Relaxed surfaces of CTeO2F6 (P2/m)

Miller indices refer to the conventional cell with roughly a = 4.7 Å, b = 5.9 Å, c = 4.9 Å, beta = 94.7°. A slab's termination, or an adsorbate's site, needn't be the most stable one. Unless it was free, the lattice is the bulk crystal's, which may come from another functional.

A (010) slab (6 C, 36 F, 12 O and 6 Te atoms), relaxed in r2SCAN+rVV10:
60
Lattice="4.9463 0 0 0.7765 9.4441 0 0 0 32.0679" pbc="T T F"
C 0 0 7.035
O 4.244 0.924 7.032
O 1.479 8.52 7.032
F 1.83 1.35 8.793
F 3.469 3.367 8.778
F 2.254 6.077 8.778
F 3.892 8.094 8.793
F 4.086 1.201 10.071
Te 2.662 2.363 10.08
F 1.233 3.517 10.074
F 4.49 5.927 10.074
Te 3.061 7.081 10.08
F 1.636 8.243 10.071
F 1.846 1.351 11.374
F 3.488 3.375 11.366
F 2.235 6.069 11.366
F 3.877 8.093 11.374
C 0 0 13.056
O 4.266 0.941 13.057
O 1.071 3.783 13.057
C 0.388 4.722 13.057
O 4.652 5.661 13.057
O 1.457 8.504 13.057
F 1.847 1.349 14.743
F 3.489 3.374 14.744
F 2.234 6.071 14.744
F 3.876 8.095 14.743
F 4.094 1.203 16.034
Te 2.667 2.361 16.034
F 1.241 3.519 16.034
F 4.482 5.925 16.034
Te 3.056 7.083 16.034
F 1.629 8.241 16.034
F 1.846 1.349 17.324
F 3.488 3.373 17.325
F 2.235 6.071 17.325
F 3.877 8.096 17.324
C 0 0 19.011
O 4.264 0.939 19.011
O 1.069 3.782 19.011
C 0.388 4.722 19.011
O 4.654 5.663 19.011
O 1.459 8.505 19.011
F 1.847 1.347 20.702
F 3.488 3.371 20.694
F 2.234 6.073 20.694
F 3.876 8.097 20.702
F 4.101 1.205 21.993
Te 2.672 2.359 21.988
F 1.248 3.521 21.997
F 4.475 5.924 21.997
Te 3.05 7.085 21.988
F 1.621 8.239 21.993
F 1.866 1.355 23.29
F 3.504 3.372 23.275
F 2.219 6.072 23.275
F 3.857 8.09 23.29
O 1.091 3.798 25.036
C 0.388 4.722 25.032
O 4.632 5.646 25.036

A (010) slab (3 C, 18 F, 6 O and 3 Te atoms), relaxed in r2SCAN+rVV10 with the first 10 atoms held:
30
Lattice="4.738 0 0 -0.4053 4.9297 0 0 0 30.3903" pbc="T T F"
C 0 0 13.066
O 0.882 0.755 13.066
O 3.451 4.175 13.066
F 3.243 1.73 14.744
F 1.09 3.199 14.744
F 1.13 0.947 16.034
Te 2.166 2.465 16.034
F 3.202 3.983 16.034
F 3.243 1.73 17.324
F 1.09 3.199 17.324
C 0 0 7.056
O 0.852 0.789 7.052
O 3.481 4.14 7.052
F 3.239 1.722 8.808
F 1.094 3.208 8.808
F 1.122 0.953 10.093
Te 2.166 2.465 10.097
F 3.211 3.977 10.093
F 3.239 1.725 11.388
F 1.094 3.204 11.388
C 0 0 19.005
O 0.884 0.752 19.005
O 3.449 4.177 19.005
F 3.244 1.732 20.678
F 1.088 3.198 20.678
F 1.134 0.946 21.979
Te 2.166 2.465 21.968
F 3.199 3.984 21.979
F 3.238 1.736 23.266
F 1.095 3.194 23.266

A (011) slab (3 C, 18 F, 6 O and 3 Te atoms), relaxed in r2SCAN+rVV10:
30
Lattice="4.738 0 0 -0.4053 7.7161 0 0 0 24.6236" pbc="T T F"
F 3.626 1.181 7.1
F 1.108 7.427 7.36
O 3.871 4.128 7.809
F 1.485 2.151 8.215
Te 2.559 0.691 8.507
C -0.007 4.569 8.451
F 3.227 6.947 8.792
O 0.855 5.013 9.09
F 3.599 1.687 9.649
F 1.486 0.198 9.911
F 3.233 4.374 10.911
F 1.125 2.879 11.157
O 3.45 7.246 11.722
F 1.086 5.317 12.05
C 0 0 12.312
Te 2.166 3.858 12.312
F 3.247 2.399 12.574
O 0.883 0.47 12.901
F 3.207 4.837 13.467
F 1.1 3.342 13.712
F 2.847 7.518 14.713
F 0.734 6.029 14.975
O 3.477 2.703 15.534
F 1.106 0.769 15.832
Te 1.774 7.025 16.117
C 4.34 3.147 16.173
F 2.847 5.565 16.409
O 0.462 3.588 16.815
F 3.225 0.289 17.264
F 0.707 6.535 17.524

A (100) slab (3 C, 18 F, 6 O and 3 Te atoms), relaxed in r2SCAN+rVV10 with the first 12 atoms held:
30
Lattice="4.9463 0 0 0 5.936 0 0 0 28.1627" pbc="T T F"
F 3.707 2.968 11.589
O 3.878 0 11.852
C 4.558 0 12.793
O 0.292 0 13.734
F 0.463 2.968 13.997
F 2.711 1.678 14.141
F 2.711 4.258 14.141
Te 1.891 2.968 15.154
F 1.071 1.678 16.167
F 1.071 4.258 16.167
F 3.319 2.968 16.311
O 3.49 0 16.574
O 4.242 0 7.161
C 4.942 0 8.086
O 0.699 0 9.011
F 0.866 2.968 9.256
F 3.112 1.678 9.414
F 3.112 4.258 9.414
Te 2.287 2.968 10.422
F 1.46 1.679 11.43
F 1.46 4.257 11.43
C 4.17 0 17.514
O 4.849 0 18.456
F 0.083 2.968 18.756
F 2.331 1.677 18.886
F 2.331 4.259 18.886
Te 1.515 2.968 19.908
F 0.719 1.668 20.922
F 0.719 4.268 20.922
F 2.96 2.968 21.041

A (110) slab (3 C, 18 F, 6 O and 3 Te atoms), relaxed in r2SCAN+rVV10:
30
Lattice="4.9463 0 0 0.3882 7.5851 0 0 0 24.843" pbc="T T F"
F 3.84 6.338 7.096
F 1.606 7.44 7.801
O 4.648 3.443 7.94
F 3.472 0.78 8.708
C 0.377 2.896 8.708
F 2.214 5.085 8.69
Te 3.041 6.725 8.698
O 1.056 2.346 9.474
F 4.47 5.996 9.596
F 2.23 7.101 10.3
F 3.482 3.414 10.822
F 1.238 4.516 11.521
O 4.264 0.571 11.677
C 0 0 12.422
F 1.846 2.153 12.412
Te 2.667 3.793 12.422
F 3.488 5.432 12.431
O 1.071 7.014 13.166
F 4.097 3.07 13.322
F 1.852 4.171 14.021
F 3.104 0.484 14.543
F 0.865 1.589 15.247
O 4.278 5.239 15.369
Te 2.294 0.86 16.145
C 4.957 4.689 16.135
F 1.863 6.805 16.135
F 3.12 2.5 16.153
O 0.687 4.142 16.903
F 3.729 0.145 17.042
F 1.495 1.247 17.747

A (021) slab (5 C, 30 F, 10 O and 5 Te atoms), relaxed in r2SCAN+rVV10 with the first 19 atoms held:
50
Lattice="4.738 0 0 -0.8106 11.5084 0 0 0 27.5758" pbc="T T F"
F 3.202 1.881 12.116
F 2.433 10.794 12.06
O 3.046 7.8 12.215
F 2.838 4.841 12.392
C 3.927 8.447 12.605
F 1.09 0.544 12.818
O 0.071 9.093 12.994
F 0.725 3.504 13.093
F 0.684 6.099 13.149
Te 1.761 4.804 13.876
F 2.838 3.509 14.603
F 2.797 6.104 14.659
O 3.451 0.515 14.758
F 2.433 9.064 14.935
C 4.333 1.162 15.147
F 0.684 4.768 15.36
O 0.477 1.808 15.537
F 0.32 7.727 15.636
F 0.279 10.322 15.692
O 3.045 10.932 7.065
F 2.804 7.9 7.293
C 4.714 0.093 7.468
O 0.837 0.765 7.864
F 0.695 6.584 8.009
F 0.667 9.171 8.053
Te 1.743 7.876 8.787
O 3.484 3.575 9.519
F 2.819 6.58 9.512
F 2.785 9.179 9.556
F 3.243 0.616 9.85
C 4.34 4.209 9.979
F 0.674 7.849 10.277
O 0.46 4.844 10.435
F 0.318 10.794 10.545
F 1.092 1.879 10.611
Te 2.166 0.581 11.334
Te 1.355 9.029 16.419
F 2.433 7.736 17.151
F 2.396 10.321 17.206
O 3.06 4.751 17.307
F 2.855 1.768 17.462
C 3.933 5.38 17.745
F 0.288 8.992 17.908
F 0.748 0.423 18.179
F 0.706 3.022 18.243
O 0.065 6.009 18.186
Te 1.789 1.723 18.954
F 2.861 0.423 19.678
F 2.83 3.013 19.742
F 0.727 1.676 20.449

A (001) slab (3 C, 18 F, 6 O and 3 Te atoms), relaxed in r2SCAN+rVV10 with the first 12 atoms held:
30
Lattice="4.738 0 0 0 5.936 0 0 0 28.8568" pbc="T T F"
F 3.202 2.968 11.867
O 3.451 0 12.06
C 4.333 0 12.815
O 0.477 0 13.569
F 0.725 2.968 13.762
F 2.838 1.678 14.545
F 2.838 4.258 14.545
Te 1.761 2.968 15.279
F 0.684 1.678 16.014
F 0.684 4.258 16.014
F 2.797 2.968 16.797
O 3.046 0 16.989
O 3.909 0 7.051
C 0.031 0 7.829
O 0.899 0 8.602
F 1.128 2.968 8.835
F 3.245 1.68 9.61
F 3.245 4.256 9.61
Te 2.167 2.968 10.349
F 1.093 1.676 11.084
F 1.093 4.26 11.084
C 3.932 0 17.738
O 0.08 0 18.488
F 0.328 2.968 18.709
F 2.438 1.673 19.499
F 2.438 4.263 19.499
Te 1.36 2.968 20.23
F 0.294 1.673 20.968
F 0.294 4.263 20.968
F 2.403 2.968 21.738

A (120) slab (5 C, 30 F, 10 O and 5 Te atoms), relaxed in r2SCAN+rVV10 with the first 20 atoms held:
50
Lattice="4.9463 0 0 0.7765 11.1547 0 0 0 27.7" pbc="T T F"
Te 3.056 10.735 11.4
F 3.099 1.125 11.953
F 4.483 9.756 12.015
O 4.266 3.955 12.156
F 3.487 6.908 12.281
C 4.946 3.159 12.656
F 2.235 10.564 13.031
O 0.68 2.362 13.157
F 1.24 7.717 13.297
F 1.847 5.193 13.359
Te 2.667 6.737 13.913
F 4.095 5.758 14.528
F 3.487 8.282 14.466
O 4.655 11.112 14.669
F 3.099 2.91 14.794
C 5.335 10.316 15.169
F 1.847 6.566 15.544
O 1.068 9.519 15.67
F 0.851 3.719 15.81
F 1.459 1.195 15.872
O 4.224 0.639 7.102
F 3.445 3.724 7.216
C 0.776 11.029 7.594
O 1.5 10.262 8.079
F 1.215 4.55 8.239
F 1.813 2.032 8.321
Te 2.646 3.578 8.858
F 3.472 5.125 9.394
F 4.073 2.596 9.471
O 4.624 7.926 9.549
F 3.88 10.906 9.771
C 5.315 7.162 10.083
F 1.837 3.422 10.496
O 1.061 6.396 10.614
F 0.852 0.557 10.777
F 2.235 9.19 10.85
Te 2.279 2.738 16.426
F 3.71 1.769 17.048
F 3.101 4.285 16.979
O 4.277 7.123 17.164
F 3.49 10.07 17.326
C 4.949 6.345 17.704
F 1.47 2.575 18.061
O 0.673 5.569 18.248
F 1.869 8.334 18.402
F 1.245 10.86 18.369
Te 2.682 9.88 18.961
F 2.715 0.269 19.532
F 4.119 8.908 19.567
F 1.88 9.7 20.601

A (10-1) slab (3 C, 18 F, 6 O and 3 Te atoms), relaxed in r2SCAN+rVV10:
30
Lattice="5.936 0 0 0 6.5631 0 0 0 23.9649" pbc="T T F"
F 1.678 3.431 7.098
F 4.258 3.431 7.098
O 0 1.1 8.207
F 2.968 1.451 8.179
Te 2.968 3.277 8.39
C 0 6.523 8.428
F 2.968 5.104 8.61
O 0 5.382 8.638
F 1.679 3.121 9.688
F 4.257 3.121 9.688
F 1.678 0.315 10.689
F 4.258 0.315 10.689
O 0 4.585 11.824
F 2.968 4.894 11.756
Te 2.968 0.154 11.982
C 0 3.435 11.982
O 0 2.285 12.141
F 2.968 1.977 12.209
F 1.678 6.556 13.276
F 4.258 6.556 13.276
F 1.679 3.749 14.277
F 4.257 3.749 14.277
O 0 1.489 15.327
F 2.968 1.767 15.354
C 0 0.348 15.537
Te 2.968 3.593 15.575
F 2.968 5.419 15.786
O 0 5.771 15.758
F 1.678 3.439 16.867
F 4.258 3.439 16.867

A (12-1) slab (5 C, 30 F, 10 O and 5 Te atoms), relaxed in r2SCAN+rVV10:
50
Lattice="6.5631 0 0 0.3074 9.268 0 0 0 27.0165" pbc="T T F"
F 3.386 7.489 7.112
O 2.329 2.814 8.84
F 3.735 5.538 8.778
F 5.375 7.54 8.772
C 3.479 2.677 8.933
Te 3.556 7.361 8.934
O 4.628 2.54 9.015
F 1.736 7.163 9.081
F 3.377 9.18 9.068
F 6.57 4.8 9.413
F 3.725 7.213 10.753
O 5.402 0.132 11.096
F 0.323 2.819 11.084
F 1.978 4.818 11.101
C 6.551 0.008 11.204
Te 6.716 4.64 11.231
O 1.444 9.152 11.309
F 4.891 4.457 11.363
F 6.546 6.46 11.391
F 3.125 2.073 11.689
F 0.301 4.481 13.053
F 3.44 0.081 13.339
F 5.106 2.072 13.367
O 2.286 6.668 13.41
Te 3.282 1.901 13.508
C 3.435 6.535 13.508
F 1.457 1.73 13.65
O 4.584 6.402 13.606
F 3.123 3.72 13.678
F 6.57 8.589 13.964
F 3.438 1.729 15.327
F 0.324 6.61 15.626
O 5.426 3.918 15.707
F 1.979 8.613 15.654
C 6.575 3.794 15.812
Te 6.718 8.43 15.786
F 6.24 0.982 15.932
O 1.161 3.67 15.92
F 4.893 8.252 15.916
F 3.145 5.857 16.264
F 0.301 8.27 17.604
F 3.493 3.89 17.949
F 5.134 5.907 17.936
O 1.935 1.262 18.001
C 3.084 1.125 18.084
Te 3.315 5.709 18.083
O 4.234 0.988 18.177
F 1.496 5.53 18.244
F 3.136 7.532 18.238
F 3.484 5.581 19.905

A (11-1) slab (4 C, 24 F, 8 O and 4 Te atoms), relaxed in r2SCAN+rVV10 with the first 15 atoms held:
40
Lattice="6.5631 0 0 -3.1278 6.921 0 0 0 26.9629" pbc="T T F"
F 3.122 4.317 11.509
F 5.105 2.661 11.763
Te 3.282 2.546 11.955
F 1.458 2.43 12.147
F 3.441 0.774 12.401
F 6.25 0.274 13.235
O -1.149 5.175 13.341
C 0 5.091 13.481
O 1.149 5.007 13.622
F 3.441 2.987 13.728
F -0.313 2.488 14.562
F 1.67 0.831 14.816
Te -0.154 0.716 15.008
F 4.585 0.6 15.2
F 3.441 5.865 15.454
F 0.034 3.931 7.103
O 2.47 1.95 7.221
C 3.607 1.767 7.366
O 4.746 1.583 7.499
F -0.043 6.141 8.427
F 1.98 4.531 8.713
Te 0.158 4.373 8.876
F -1.667 4.211 9.041
F 0.353 2.607 9.333
F 3.124 2.103 10.182
O 5.401 0.096 10.287
C 6.551 0.001 10.414
O -1.99 6.826 10.539
F 0.279 4.821 10.651
F -0.304 5.355 16.307
O 1.963 3.359 16.354
C 3.107 3.271 16.523
O 4.251 3.181 16.7
F 0.003 1.157 16.778
F 2.841 0.639 17.655
F 1.689 5.901 17.887
Te -0.134 5.778 18.083
F -1.956 5.69 18.285
F 0.018 4.008 18.527
F 0.036 6.232 19.852

A (111) slab (4 C, 24 F, 8 O and 4 Te atoms), relaxed in r2SCAN+rVV10 with the first 15 atoms held:
40
Lattice="7.1243 0 0 3.4205 6.7812 0 0 0 26.9023" pbc="T T F"
F 4.848 6.769 11.634
O 7.01 4.638 12.022
F 9.401 6.561 12.01
Te 7.266 1.013 12.446
F 1.427 2.247 12.882
O 3.818 4.17 12.87
F 5.98 2.039 13.258
F 3.543 0.304 13.729
C 3.704 3.611 13.881
F 0.444 0.137 14.033
F 8.551 5.183 14.504
O 3.589 3.053 14.892
F 5.98 4.976 14.88
Te 7.266 6.209 15.316
F 5.131 0.661 15.752
O 7.178 0.396 7.109
F 3.26 3.457 7.969
C 3.371 6.677 8.149
F 4.828 1.541 8.715
F 2.265 1.354 9.106
O 3.267 6.174 9.193
Te 3.563 2.576 9.549
O 7.199 5.666 9.949
F 4.86 3.794 9.989
F 2.283 3.595 10.378
F 6.963 1.889 10.858
C 7.106 5.154 10.986
F 3.869 1.681 11.125
O 7.528 2.581 15.741
F 2.57 0.459 16.14
F 3.527 5.498 16.631
C 7.408 2.049 16.766
F 7.571 5.344 16.907
F 5.12 3.595 17.391
O 7.287 1.52 17.792
F 2.565 3.365 17.766
Te 3.832 4.615 18.216
F 5.118 5.844 18.658
F 9.67 5.629 19.034
F 4.14 3.724 19.788

A (101) slab (4 C, 24 F, 8 O and 4 Te atoms), relaxed in r2SCAN+rVV10:
40
Lattice="5.936 0 0 0 7.1243 0 0 0 27.7206" pbc="T T F"
F 2.968 0.488 7.096
O 0 3.616 7.801
F 1.67 6.003 8.658
F 4.266 6.003 8.658
Te 2.968 0.153 8.896
C 0 3.736 8.954
F 1.676 1.436 9.133
F 4.26 1.436 9.133
O 0 3.854 10.11
F 2.968 3.879 10.408
F 2.968 6.945 10.703
O 0 7.021 11.058
F 1.678 2.282 11.997
F 4.257 2.282 11.997
C 0 0.008 12.214
Te 2.968 3.567 12.219
F 1.678 4.851 12.442
F 4.258 4.851 12.442
O 0 0.121 13.369
F 2.968 0.166 13.69
F 2.968 3.254 14.03
O 0 3.3 14.352
F 1.678 5.693 15.279
F 4.258 5.693 15.279
C 0 3.413 15.507
Te 2.968 6.978 15.501
F 1.678 1.139 15.724
F 4.257 1.139 15.724
O 0 3.524 16.662
F 2.968 3.6 17.017
F 2.968 6.665 17.313
O 0 6.691 17.611
F 1.676 1.985 18.587
F 4.26 1.985 18.587
Te 2.968 3.268 18.825
C 0 6.809 18.767
F 1.67 4.542 19.063
F 4.266 4.542 19.063
O 0 6.929 19.92
F 2.968 2.933 20.625
